Relaxed structures from a DFT study of a neutral Al atom on Ga's site in clean GaAs(001)-c(4×4)β

They can include metastable forms and reference structures, such as a clean host or a free molecule. Learned potentials proposed many of the starting structures, and made any amorphous part.

A slab (AlAs62Ga47H12), relaxed in r2SCAN+rVV10 with the first 28 atoms held:
122
Lattice="11.2954 0 0 0 11.2954 0 0 0 32.5" pbc="T T F"
H 3.413 0.589 6
H 9.061 0.589 6
H 5.058 2.235 6
H 10.706 2.235 6
H 0.589 3.413 6
H 6.237 3.413 6
H 3.413 6.237 6
H 9.061 6.237 6
H 5.058 7.882 6
H 10.706 7.882 6
H 0.589 9.061 6
H 6.237 9.061 6
As 4.236 1.412 6.994
As 9.883 1.412 6.994
As 1.412 4.236 6.994
As 7.06 4.236 6.994
As 4.236 7.06 6.994
As 9.883 7.06 6.994
As 1.412 9.883 6.994
As 7.06 9.883 6.994
Ga 0 0 8.406
Ga 5.648 0 8.406
Ga 2.824 2.824 8.406
Ga 8.472 2.824 8.406
Ga 0 5.648 8.406
Ga 5.648 5.648 8.406
Ga 2.824 8.472 8.406
Ga 8.472 8.472 8.406
As 1.423 1.373 9.816
As 7.07 1.373 9.819
As 4.197 4.246 9.822
As 9.845 4.247 9.814
As 1.423 7.021 9.819
As 7.07 7.021 9.814
As 4.197 9.895 9.814
As 9.845 9.894 9.821
Ga 5.61 2.784 11.203
Ga 11.257 2.787 11.193
Ga 5.61 8.434 11.19
Ga 11.259 8.433 11.203
Ga 2.748 5.574 11.269
Ga 8.397 5.574 11.257
Ga 2.75 11.221 11.26
Ga 8.397 11.223 11.269
As 4.189 1.36 12.622
As 9.84 1.374 12.621
As 4.195 7.02 12.618
As 9.834 7.01 12.618
As 1.338 4.167 12.665
As 6.998 4.174 12.662
As 1.352 9.819 12.666
As 6.988 9.812 12.662
Ga 2.773 2.756 14.05
Ga 5.591 5.609 14.049
Ga 8.421 8.405 14.049
Ga 11.24 11.256 14.05
Ga 8.433 2.774 14.057
Ga 11.222 5.597 14.057
Ga 2.791 8.415 14.058
Ga 5.58 11.238 14.058
As 7.01 1.355 15.444
As 4.179 4.186 15.442
As 1.362 7.002 15.445
As 9.826 9.833 15.442
As 1.361 1.355 15.476
As 9.824 4.189 15.496
As 7.01 7.003 15.477
As 4.183 9.829 15.497
Ga 5.589 2.766 16.841
Ga 11.251 8.428 16.842
Ga 11.248 2.768 16.901
Ga 2.759 5.582 16.851
Ga 8.404 5.601 16.916
Ga 5.607 8.409 16.907
Ga 2.762 11.243 16.908
Ga 8.423 11.246 16.851
As 9.831 1.328 18.29
As 4.182 1.392 18.288
As 6.977 4.147 18.288
As 1.388 4.179 18.297
As 4.15 6.978 18.281
As 9.864 7.033 18.282
As 1.323 9.829 18.295
As 7.032 9.861 18.287
Ga 8.414 2.742 19.684
Ga 5.508 5.511 19.687
Ga 11.266 5.599 19.685
Ga 2.743 8.408 19.681
Ga 8.501 8.499 19.687
Ga 5.599 11.27 19.68
Ga 2.771 2.768 19.754
Ga 11.239 11.242 19.755
As 7.006 7.004 20.887
As 9.895 4.116 21.038
As 4.111 9.899 21.027
As 1.362 1.353 21.148
As 7.005 1.357 21.149
As 1.358 7.005 21.15
As 4.146 4.145 21.264
As 9.865 9.865 21.265
Al 8.416 5.592 22.223
Ga 5.59 8.423 22.198
Ga 8.519 0.146 22.649
Ga 11.251 2.759 22.589
Ga 2.569 5.49 22.649
Ga 2.765 11.244 22.594
Ga 5.486 2.562 22.652
Ga 0.152 8.524 22.652
As 7.052 4.293 23.749
As 9.716 6.958 23.746
As 4.306 7.068 23.739
As 6.943 9.706 23.742
As 4.088 1.263 24.19
As 9.923 1.447 24.185
As 1.268 4.087 24.186
As 1.452 9.921 24.19
As 6.096 6.101 25.187
As 7.912 7.914 25.188
As 8.803 3.377 25.26
As 10.635 5.211 25.26
As 3.382 8.795 25.264
As 5.212 10.628 25.264

A slab (AlAs62Ga47H12), relaxed in r2SCAN+rVV10 with the first 28 atoms held:
122
Lattice="11.2954 0 0 0 11.2954 0 0 0 32.5" pbc="T T F"
H 3.413 0.589 6
H 9.061 0.589 6
H 5.058 2.235 6
H 10.706 2.235 6
H 0.589 3.413 6
H 6.237 3.413 6
H 3.413 6.237 6
H 9.061 6.237 6
H 5.058 7.882 6
H 10.706 7.882 6
H 0.589 9.061 6
H 6.237 9.061 6
As 4.236 1.412 6.994
As 9.883 1.412 6.994
As 1.412 4.236 6.994
As 7.06 4.236 6.994
As 4.236 7.06 6.994
As 9.883 7.06 6.994
As 1.412 9.883 6.994
As 7.06 9.883 6.994
Ga 0 0 8.406
Ga 5.648 0 8.406
Ga 2.824 2.824 8.406
Ga 8.472 2.824 8.406
Ga 0 5.648 8.406
Ga 5.648 5.648 8.406
Ga 2.824 8.472 8.406
Ga 8.472 8.472 8.406
As 1.423 1.374 9.816
As 7.07 1.373 9.819
As 4.197 4.246 9.822
As 9.845 4.246 9.814
As 1.423 7.021 9.819
As 7.07 7.021 9.814
As 4.197 9.895 9.814
As 9.845 9.894 9.822
Ga 5.61 2.784 11.203
Ga 11.257 2.787 11.194
Ga 5.61 8.434 11.19
Ga 11.259 8.433 11.203
Ga 2.748 5.574 11.269
Ga 8.397 5.573 11.257
Ga 2.75 11.221 11.259
Ga 8.397 11.223 11.269
As 4.189 1.36 12.622
As 9.84 1.374 12.622
As 4.195 7.02 12.618
As 9.834 7.009 12.618
As 1.338 4.167 12.665
As 6.998 4.174 12.662
As 1.352 9.819 12.666
As 6.988 9.812 12.662
Ga 2.773 2.756 14.049
Ga 5.592 5.609 14.049
Ga 8.421 8.404 14.049
Ga 11.24 11.256 14.05
Ga 8.433 2.774 14.058
Ga 11.221 5.597 14.057
Ga 2.791 8.416 14.058
Ga 5.58 11.238 14.058
As 7.009 1.355 15.445
As 4.179 4.186 15.441
As 1.361 7.003 15.444
As 9.826 9.833 15.442
As 1.362 1.355 15.476
As 9.824 4.189 15.497
As 7.009 7.003 15.478
As 4.182 9.83 15.497
Ga 5.588 2.765 16.842
Ga 2.759 5.582 16.85
Ga 11.252 8.429 16.842
Ga 11.25 2.767 16.9
Ga 8.403 5.601 16.916
Ga 5.607 8.409 16.907
Ga 2.762 11.244 16.909
Ga 8.423 11.246 16.851
As 9.833 1.326 18.289
As 4.182 1.392 18.291
As 6.976 4.146 18.289
As 1.39 4.178 18.296
As 4.15 6.978 18.28
As 9.863 7.033 18.28
As 1.324 9.829 18.296
As 7.031 9.862 18.288
Ga 8.412 2.737 19.681
Ga 5.504 5.509 19.687
Ga 11.267 5.601 19.681
Ga 2.745 8.409 19.68
Ga 8.502 8.5 19.685
Ga 5.601 11.271 19.684
Ga 2.771 2.769 19.757
Ga 11.24 11.242 19.756
As 7.003 7.005 20.878
As 9.896 4.113 21.028
As 4.113 9.896 21.029
As 1.356 7.007 21.147
As 1.358 1.357 21.15
As 7.001 1.364 21.154
As 4.148 4.144 21.271
As 9.864 9.863 21.264
Ga 8.419 5.593 22.199
Ga 5.595 8.422 22.203
Ga 8.518 0.145 22.647
Ga 11.248 2.765 22.593
Ga 2.566 5.494 22.647
Ga 0.147 8.519 22.65
Ga 2.766 11.247 22.595
Al 5.506 2.587 22.667
As 7.072 4.313 23.75
As 9.705 6.942 23.742
As 4.304 7.07 23.741
As 6.944 9.706 23.747
As 4.098 1.256 24.186
As 9.921 1.448 24.186
As 1.267 4.092 24.187
As 1.449 9.919 24.187
As 6.097 6.105 25.19
As 7.914 7.911 25.189
As 8.805 3.378 25.265
As 10.632 5.214 25.264
As 3.38 8.801 25.264
As 5.21 10.634 25.268

A slab (AlAs62Ga47H12), relaxed in r2SCAN+rVV10 with the first 28 atoms held:
122
Lattice="11.2954 0 0 0 11.2954 0 0 0 32.5" pbc="T T F"
H 3.413 0.589 6
H 9.061 0.589 6
H 5.058 2.235 6
H 10.706 2.235 6
H 0.589 3.413 6
H 6.237 3.413 6
H 3.413 6.237 6
H 9.061 6.237 6
H 5.058 7.882 6
H 10.706 7.882 6
H 0.589 9.061 6
H 6.237 9.061 6
As 4.236 1.412 6.994
As 9.883 1.412 6.994
As 1.412 4.236 6.994
As 7.06 4.236 6.994
As 4.236 7.06 6.994
As 9.883 7.06 6.994
As 1.412 9.883 6.994
As 7.06 9.883 6.994
Ga 0 0 8.406
Ga 5.648 0 8.406
Ga 2.824 2.824 8.406
Ga 8.472 2.824 8.406
Ga 0 5.648 8.406
Ga 5.648 5.648 8.406
Ga 2.824 8.472 8.406
Ga 8.472 8.472 8.406
As 1.423 1.373 9.816
As 7.07 1.373 9.819
As 4.197 4.246 9.821
As 9.845 4.247 9.814
As 1.423 7.021 9.819
As 7.071 7.021 9.813
As 4.197 9.895 9.814
As 9.845 9.894 9.821
Ga 5.61 2.784 11.203
Ga 11.257 2.787 11.193
Ga 5.61 8.434 11.19
Ga 11.259 8.433 11.203
Ga 2.748 5.574 11.269
Ga 8.397 5.574 11.257
Ga 2.75 11.22 11.26
Ga 8.397 11.223 11.269
As 4.189 1.36 12.622
As 9.84 1.374 12.621
As 4.195 7.02 12.618
As 9.834 7.01 12.618
As 1.338 4.167 12.665
As 6.998 4.174 12.662
As 1.352 9.818 12.666
As 6.988 9.812 12.662
Ga 2.773 2.756 14.05
Ga 5.591 5.609 14.049
Ga 8.421 8.405 14.05
Ga 11.24 11.256 14.05
Ga 8.433 2.774 14.058
Ga 11.222 5.597 14.057
Ga 2.791 8.415 14.058
Ga 5.581 11.238 14.058
As 7.01 1.355 15.445
As 4.179 4.186 15.442
As 1.362 7.002 15.445
As 9.826 9.833 15.442
As 1.362 1.355 15.476
As 9.824 4.189 15.496
As 7.009 7.003 15.477
As 4.182 9.83 15.496
Ga 5.587 2.764 16.842
Ga 11.252 8.429 16.842
Ga 11.249 2.767 16.9
Ga 2.759 5.581 16.852
Ga 8.404 5.601 16.915
Ga 5.606 8.41 16.906
Ga 2.762 11.243 16.909
Ga 8.424 11.246 16.852
As 9.834 1.326 18.291
As 4.18 1.391 18.29
As 6.976 4.146 18.286
As 1.389 4.176 18.298
As 4.148 6.98 18.28
As 9.864 7.034 18.279
As 1.324 9.83 18.297
As 7.03 9.862 18.287
Ga 8.412 2.741 19.681
Ga 5.506 5.509 19.683
Ga 11.267 5.6 19.681
Ga 2.742 8.408 19.682
Ga 8.503 8.502 19.683
Ga 5.599 11.271 19.682
Ga 2.768 2.764 19.76
Ga 11.243 11.245 19.76
As 7.008 7.002 20.872
As 9.897 4.113 21.028
As 4.115 9.895 21.031
As 7.005 1.359 21.148
As 1.356 7.005 21.149
As 1.368 1.346 21.164
As 4.145 4.149 21.263
As 9.861 9.866 21.263
Ga 8.417 5.59 22.2
Ga 5.598 8.415 22.195
Ga 8.518 0.148 22.649
Ga 5.49 2.572 22.648
Ga 11.247 2.764 22.592
Ga 2.567 5.491 22.65
Ga 0.142 8.52 22.648
Al 2.778 11.231 22.62
As 7.065 4.307 23.741
As 9.702 6.944 23.738
As 4.307 7.067 23.737
As 6.943 9.705 23.739
As 4.1 1.284 24.196
As 9.918 1.451 24.187
As 1.264 4.092 24.187
As 1.43 9.909 24.197
As 6.097 6.101 25.186
As 7.912 7.913 25.187
As 8.797 3.384 25.261
As 10.628 5.216 25.262
As 3.381 8.797 25.259
As 5.211 10.628 25.26

A slab (AlAs62Ga47H12), relaxed in r2SCAN+rVV10 with the first 28 atoms held:
122
Lattice="11.2954 0 0 0 11.2954 0 0 0 32.5" pbc="T T F"
H 3.413 0.589 6
H 9.061 0.589 6
H 5.058 2.235 6
H 10.706 2.235 6
H 0.589 3.413 6
H 6.237 3.413 6
H 3.413 6.237 6
H 9.061 6.237 6
H 5.058 7.882 6
H 10.706 7.882 6
H 0.589 9.061 6
H 6.237 9.061 6
As 4.236 1.412 6.994
As 9.883 1.412 6.994
As 1.412 4.236 6.994
As 7.06 4.236 6.994
As 4.236 7.06 6.994
As 9.883 7.06 6.994
As 1.412 9.883 6.994
As 7.06 9.883 6.994
Ga 0 0 8.406
Ga 5.648 0 8.406
Ga 2.824 2.824 8.406
Ga 8.472 2.824 8.406
Ga 0 5.648 8.406
Ga 5.648 5.648 8.406
Ga 2.824 8.472 8.406
Ga 8.472 8.472 8.406
As 1.423 1.374 9.816
As 7.07 1.373 9.819
As 4.197 4.246 9.821
As 9.845 4.246 9.814
As 1.423 7.021 9.819
As 7.07 7.021 9.813
As 4.197 9.895 9.814
As 9.845 9.894 9.821
Ga 5.61 2.784 11.203
Ga 11.257 2.787 11.194
Ga 5.61 8.434 11.19
Ga 11.259 8.433 11.203
Ga 2.748 5.574 11.269
Ga 8.397 5.573 11.257
Ga 2.75 11.221 11.26
Ga 8.397 11.223 11.269
As 4.189 1.36 12.622
As 9.84 1.374 12.622
As 4.195 7.02 12.618
As 9.834 7.01 12.618
As 1.339 4.167 12.665
As 6.998 4.174 12.662
As 1.352 9.819 12.666
As 6.988 9.812 12.662
Ga 5.591 5.608 14.05
Ga 8.421 8.404 14.05
Ga 2.773 2.757 14.05
Ga 8.433 2.775 14.058
Ga 11.222 5.597 14.057
Ga 2.791 8.416 14.058
Ga 5.58 11.238 14.057
Ga 11.24 11.256 14.05
As 7.009 1.355 15.444
As 4.179 4.186 15.443
As 1.361 7.003 15.444
As 9.826 9.833 15.442
As 1.362 1.355 15.476
As 9.825 4.189 15.496
As 7.009 7.002 15.478
As 4.183 9.831 15.496
Ga 5.59 2.764 16.842
Ga 11.251 8.428 16.843
Ga 11.249 2.767 16.901
Ga 2.758 5.584 16.851
Ga 8.404 5.599 16.915
Ga 5.605 8.41 16.907
Ga 2.762 11.243 16.909
Ga 8.422 11.246 16.851
As 9.833 1.325 18.29
As 4.181 1.392 18.29
As 6.976 4.148 18.29
As 1.389 4.178 18.297
As 4.151 6.978 18.283
As 9.864 7.033 18.281
As 1.322 9.83 18.297
As 7.031 9.861 18.288
Ga 8.413 2.739 19.679
Al 5.507 5.509 19.694
Ga 11.267 5.6 19.682
Ga 2.742 8.41 19.68
Ga 8.507 8.505 19.687
Ga 5.598 11.269 19.682
Ga 2.77 2.767 19.76
Ga 11.24 11.243 19.757
As 7.008 7.008 20.873
As 9.895 4.114 21.029
As 4.113 9.896 21.029
As 7.005 1.356 21.148
As 1.358 7.004 21.149
As 1.357 1.356 21.153
As 4.145 4.145 21.274
As 9.865 9.866 21.267
Ga 8.417 5.592 22.203
Ga 5.594 8.42 22.202
Ga 11.244 2.765 22.595
Ga 2.764 11.243 22.596
Ga 8.518 0.147 22.651
Ga 5.49 2.563 22.653
Ga 2.563 5.489 22.655
Ga 0.147 8.518 22.651
As 7.066 4.304 23.744
As 9.704 6.942 23.743
As 4.306 7.066 23.741
As 6.943 9.705 23.745
As 4.091 1.262 24.192
As 9.918 1.449 24.19
As 1.262 4.091 24.193
As 1.449 9.916 24.19
As 6.098 6.099 25.189
As 7.911 7.91 25.19
As 8.797 3.381 25.265
As 10.627 5.214 25.268
As 3.381 8.793 25.265
As 5.212 10.626 25.267

A slab (AlAs62Ga47H12), relaxed in r2SCAN+rVV10 with the first 28 atoms held:
122
Lattice="11.2954 0 0 0 11.2954 0 0 0 32.5" pbc="T T F"
H 3.413 0.589 6
H 9.061 0.589 6
H 5.058 2.235 6
H 10.706 2.235 6
H 0.589 3.413 6
H 6.237 3.413 6
H 3.413 6.237 6
H 9.061 6.237 6
H 5.058 7.882 6
H 10.706 7.882 6
H 0.589 9.061 6
H 6.237 9.061 6
As 4.236 1.412 6.994
As 9.883 1.412 6.994
As 1.412 4.236 6.994
As 7.06 4.236 6.994
As 4.236 7.06 6.994
As 9.883 7.06 6.994
As 1.412 9.883 6.994
As 7.06 9.883 6.994
Ga 0 0 8.406
Ga 5.648 0 8.406
Ga 2.824 2.824 8.406
Ga 8.472 2.824 8.406
Ga 0 5.648 8.406
Ga 5.648 5.648 8.406
Ga 2.824 8.472 8.406
Ga 8.472 8.472 8.406
As 1.423 1.374 9.816
As 7.07 1.373 9.819
As 4.197 4.246 9.822
As 9.845 4.247 9.814
As 1.423 7.021 9.819
As 7.07 7.021 9.814
As 4.197 9.895 9.814
As 9.845 9.894 9.822
Ga 5.61 2.784 11.203
Ga 11.257 2.787 11.194
Ga 5.61 8.434 11.191
Ga 11.259 8.433 11.203
Ga 2.748 5.574 11.269
Ga 8.397 5.574 11.256
Ga 2.75 11.22 11.26
Ga 8.397 11.223 11.269
As 4.189 1.36 12.622
As 9.84 1.374 12.622
As 4.195 7.02 12.618
As 9.834 7.009 12.618
As 1.338 4.167 12.665
As 6.998 4.174 12.662
As 1.352 9.819 12.666
As 6.988 9.812 12.662
Ga 2.773 2.756 14.049
Ga 5.592 5.608 14.049
Ga 8.421 8.405 14.049
Ga 8.432 2.774 14.058
Ga 11.222 5.597 14.058
Ga 2.791 8.416 14.058
Ga 5.58 11.238 14.058
Ga 11.24 11.256 14.05
As 7.009 1.355 15.445
As 4.178 4.186 15.441
As 1.362 7.003 15.445
As 9.826 9.832 15.442
As 1.363 1.355 15.475
As 9.824 4.189 15.497
As 7.01 7.004 15.477
As 4.182 9.83 15.497
Ga 5.585 2.766 16.841
Ga 11.251 8.428 16.843
Ga 11.25 2.766 16.9
Ga 2.759 5.582 16.852
Ga 8.403 5.602 16.915
Ga 5.607 8.409 16.908
Ga 2.762 11.243 16.91
Ga 8.425 11.245 16.851
As 9.831 1.328 18.291
As 4.182 1.391 18.29
As 6.975 4.147 18.287
As 1.389 4.178 18.297
As 4.148 6.98 18.281
As 9.864 7.033 18.282
As 1.324 9.829 18.298
As 7.032 9.861 18.288
Al 8.409 2.742 19.686
Ga 5.505 5.511 19.685
Ga 11.27 5.603 19.684
Ga 2.744 8.41 19.683
Ga 8.503 8.5 19.686
Ga 5.598 11.268 19.684
Ga 2.771 2.767 19.757
Ga 11.241 11.242 19.756
As 7.006 7.004 20.878
As 9.9 4.114 21.029
As 4.113 9.897 21.032
As 1.358 1.357 21.153
As 7.004 1.355 21.154
As 1.36 7.005 21.151
As 4.146 4.145 21.266
As 9.864 9.864 21.266
Ga 8.419 5.591 22.203
Ga 5.594 8.418 22.201
Ga 11.249 2.768 22.599
Ga 2.764 11.245 22.598
Ga 8.518 0.144 22.656
Ga 5.487 2.564 22.654
Ga 2.568 5.489 22.653
Ga 0.147 8.519 22.651
As 7.066 4.304 23.744
As 9.704 6.944 23.744
As 4.307 7.065 23.741
As 6.944 9.702 23.746
As 4.087 1.265 24.195
As 9.92 1.45 24.191
As 1.269 4.091 24.195
As 1.45 9.916 24.191
As 6.099 6.098 25.189
As 7.913 7.91 25.192
As 8.799 3.382 25.265
As 10.629 5.214 25.266
As 3.381 8.793 25.265
As 5.212 10.626 25.266

A slab (AlAs62Ga47H12), relaxed in r2SCAN+rVV10 with the first 28 atoms held:
122
Lattice="11.2954 0 0 0 11.2954 0 0 0 32.5" pbc="T T F"
H 3.413 0.589 6
H 9.061 0.589 6
H 5.058 2.235 6
H 10.706 2.235 6
H 0.589 3.413 6
H 6.237 3.413 6
H 3.413 6.237 6
H 9.061 6.237 6
H 5.058 7.882 6
H 10.706 7.882 6
H 0.589 9.061 6
H 6.237 9.061 6
As 4.236 1.412 6.994
As 9.883 1.412 6.994
As 1.412 4.236 6.994
As 7.06 4.236 6.994
As 4.236 7.06 6.994
As 9.883 7.06 6.994
As 1.412 9.883 6.994
As 7.06 9.883 6.994
Ga 0 0 8.406
Ga 5.648 0 8.406
Ga 2.824 2.824 8.406
Ga 8.472 2.824 8.406
Ga 0 5.648 8.406
Ga 5.648 5.648 8.406
Ga 2.824 8.472 8.406
Ga 8.472 8.472 8.406
As 1.423 1.374 9.816
As 7.07 1.373 9.819
As 4.197 4.246 9.821
As 9.845 4.247 9.814
As 1.423 7.021 9.819
As 7.07 7.021 9.813
As 4.197 9.895 9.814
As 9.845 9.894 9.821
Ga 5.61 2.784 11.203
Ga 11.257 2.787 11.194
Ga 5.61 8.434 11.191
Ga 11.259 8.433 11.203
Ga 2.748 5.574 11.269
Ga 8.397 5.574 11.257
Ga 2.75 11.221 11.259
Ga 8.397 11.223 11.269
As 4.189 1.36 12.622
As 9.841 1.374 12.621
As 4.195 7.019 12.618
As 9.834 7.01 12.619
As 1.338 4.167 12.666
As 6.998 4.174 12.662
As 1.352 9.819 12.666
As 6.988 9.812 12.662
Ga 5.591 5.608 14.05
Ga 2.773 2.756 14.05
Ga 8.433 2.774 14.057
Ga 11.222 5.597 14.058
Ga 2.791 8.416 14.057
Ga 8.421 8.404 14.05
Ga 5.58 11.238 14.058
Ga 11.24 11.256 14.05
As 7.011 1.355 15.443
As 4.179 4.186 15.442
As 1.361 7.004 15.444
As 9.826 9.833 15.443
As 1.362 1.355 15.477
As 9.823 4.189 15.496
As 7.009 7.003 15.478
As 4.182 9.829 15.496
Ga 5.59 2.763 16.84
Ga 2.757 5.584 16.85
Ga 11.252 8.429 16.844
Ga 11.248 2.769 16.9
Ga 8.404 5.601 16.916
Ga 5.607 8.409 16.908
Ga 2.763 11.242 16.908
Ga 8.423 11.246 16.852
As 9.832 1.326 18.291
As 4.182 1.392 18.289
As 6.976 4.146 18.288
As 1.389 4.179 18.297
As 4.149 6.979 18.282
As 9.863 7.034 18.282
As 1.324 9.83 18.298
As 7.032 9.86 18.288
Ga 8.412 2.741 19.683
Ga 5.508 5.51 19.688
Ga 11.266 5.601 19.681
Ga 2.743 8.409 19.683
Ga 8.502 8.5 19.688
Ga 5.599 11.268 19.681
Al 2.772 2.769 19.759
Ga 11.239 11.241 19.761
As 7.005 7.005 20.88
As 9.896 4.114 21.031
As 4.113 9.897 21.031
As 7.005 1.357 21.149
As 1.358 1.357 21.153
As 1.358 7.004 21.15
As 4.148 4.148 21.271
As 9.862 9.863 21.267
Ga 8.417 5.59 22.204
Ga 5.592 8.419 22.203
Ga 11.245 2.762 22.598
Ga 2.761 11.243 22.599
Ga 8.518 0.147 22.652
Ga 5.495 2.568 22.655
Ga 2.569 5.494 22.656
Ga 0.147 8.518 22.652
As 7.068 4.304 23.748
As 9.704 6.943 23.743
As 4.306 7.069 23.745
As 6.943 9.705 23.745
As 4.09 1.265 24.191
As 9.917 1.449 24.193
As 1.265 4.09 24.192
As 1.449 9.916 24.193
As 6.098 6.1 25.191
As 7.912 7.911 25.191
As 8.799 3.382 25.269
As 10.63 5.215 25.267
As 3.381 8.796 25.269
As 5.212 10.629 25.266

A slab (AlAs62Ga47H12), relaxed in r2SCAN+rVV10 with the first 28 atoms held:
122
Lattice="11.2954 0 0 0 11.2954 0 0 0 32.5" pbc="T T F"
H 3.413 0.589 6
H 9.061 0.589 6
H 5.058 2.235 6
H 10.706 2.235 6
H 0.589 3.413 6
H 6.237 3.413 6
H 3.413 6.237 6
H 9.061 6.237 6
H 5.058 7.882 6
H 10.706 7.882 6
H 0.589 9.061 6
H 6.237 9.061 6
As 4.236 1.412 6.994
As 9.883 1.412 6.994
As 1.412 4.236 6.994
As 7.06 4.236 6.994
As 4.236 7.06 6.994
As 9.883 7.06 6.994
As 1.412 9.883 6.994
As 7.06 9.883 6.994
Ga 0 0 8.406
Ga 5.648 0 8.406
Ga 2.824 2.824 8.406
Ga 8.472 2.824 8.406
Ga 0 5.648 8.406
Ga 5.648 5.648 8.406
Ga 2.824 8.472 8.406
Ga 8.472 8.472 8.406
As 1.423 1.373 9.816
As 7.07 1.373 9.819
As 4.197 4.246 9.821
As 9.845 4.247 9.814
As 1.422 7.021 9.819
As 7.07 7.021 9.814
As 4.197 9.895 9.814
As 9.845 9.894 9.821
Ga 5.61 2.784 11.203
Ga 11.257 2.787 11.194
Ga 5.61 8.434 11.191
Ga 11.259 8.433 11.203
Ga 2.748 5.574 11.268
Ga 8.397 5.574 11.257
Ga 2.75 11.221 11.26
Ga 8.397 11.223 11.268
As 4.189 1.36 12.622
As 9.84 1.373 12.621
As 4.194 7.02 12.617
As 9.834 7.009 12.619
As 1.34 4.167 12.665
As 6.998 4.174 12.663
As 1.352 9.819 12.666
As 6.988 9.814 12.661
Ga 5.59 5.61 14.048
Ga 8.419 8.406 14.049
Ga 2.773 2.757 14.051
Ga 8.434 2.773 14.056
Ga 11.223 5.595 14.057
Ga 2.791 8.415 14.058
Ga 5.58 11.238 14.058
Ga 11.239 11.256 14.051
As 7.009 1.356 15.446
As 4.18 4.186 15.443
As 1.361 7.003 15.446
As 9.826 9.832 15.443
As 1.363 1.354 15.476
As 9.824 4.188 15.497
As 7.009 7.002 15.478
As 4.181 9.83 15.498
Ga 5.586 2.764 16.845
Ga 11.253 8.43 16.846
Ga 11.251 2.766 16.9
Ga 2.759 5.582 16.852
Al 8.405 5.601 16.916
Ga 5.606 8.41 16.907
Ga 2.762 11.243 16.91
Ga 8.423 11.246 16.852
As 9.832 1.327 18.291
As 4.18 1.39 18.291
As 6.975 4.147 18.29
As 1.388 4.179 18.298
As 4.149 6.979 18.282
As 9.864 7.035 18.284
As 1.325 9.831 18.298
As 7.031 9.861 18.289
Ga 8.41 2.739 19.685
Ga 5.505 5.509 19.69
Ga 11.269 5.602 19.685
Ga 2.743 8.409 19.683
Ga 8.504 8.503 19.69
Ga 5.598 11.27 19.683
Ga 2.77 2.768 19.758
Ga 11.239 11.243 19.758
As 7.005 7.006 20.88
As 9.896 4.114 21.031
As 4.113 9.897 21.031
As 1.357 1.357 21.153
As 7.006 1.356 21.151
As 1.359 7.005 21.152
As 4.145 4.146 21.268
As 9.864 9.866 21.269
Ga 8.416 5.591 22.204
Ga 5.593 8.42 22.204
Ga 11.245 2.765 22.597
Ga 2.764 11.245 22.597
Ga 8.518 0.147 22.654
Ga 5.492 2.567 22.652
Ga 2.568 5.491 22.655
Ga 0.147 8.519 22.653
As 7.066 4.305 23.746
As 9.704 6.943 23.744
As 4.306 7.067 23.744
As 6.943 9.705 23.746
As 4.09 1.266 24.19
As 9.919 1.45 24.192
As 1.265 4.091 24.192
As 1.449 9.918 24.191
As 6.099 6.1 25.191
As 7.912 7.912 25.192
As 8.799 3.383 25.267
As 10.629 5.215 25.267
As 3.381 8.796 25.267
As 5.211 10.629 25.267
